Relaxed surfaces of CsNbO2F2 (Amm2)

Miller indices refer to the conventional cell with roughly a = 6.7 Å, b = 5.6 Å, c = 5.7 Å. A slab's termination, or an adsorbate's site, needn't be the most stable one. Unless it was free, the lattice is the bulk crystal's, which may come from another functional.

A (100) slab (4 Cs, 8 F, 4 Nb and 8 O atoms), relaxed in r2SCAN:
24
Lattice="5.5675 0 0 0 5.5992 0 0 0 29.7022" pbc="T T F"
Cs 0 2.939 8.845
F 0 0.115 9.551
F 2.784 2.675 9.555
Nb 0 0.217 11.534
Nb 2.784 3.011 11.51
O 1.377 4.187 11.45
O 4.19 4.187 11.45
O 1.387 1.409 11.612
O 4.181 1.409 11.612
F 2.784 2.884 13.493
F 0 5.497 13.496
Cs 2.784 0.039 14.828
Cs 0 2.839 14.874
F 0 0.085 16.209
F 2.784 2.698 16.206
O 1.397 4.208 18.09
O 4.17 4.208 18.09
Nb 0 0.212 18.192
Nb 2.784 3.016 18.168
O 1.406 1.387 18.252
O 4.161 1.387 18.252
F 0 5.474 20.147
F 2.784 2.914 20.151
Cs 2.784 0.139 20.857

A (100) slab (2 Cs, 4 F, 2 Nb and 4 O atoms), relaxed in r2SCAN with the first 6 atoms held:
12
Lattice="3.948 0 0 -0.0224 3.948 0 0 0 28.3464" pbc="T T F"
O 1.967 0.003 11.521
Nb 3.791 0.157 11.521
O 3.934 1.981 11.521
F -0.021 3.947 13.495
Cs 1.93 2.007 14.851
F -0.021 3.947 16.207
Cs 1.886 2.05 8.895
F 3.89 0.057 9.423
O 1.955 0.024 18.07
O 3.912 1.993 18.07
Nb 3.822 0.125 18.272
F -0.02 3.945 20.109
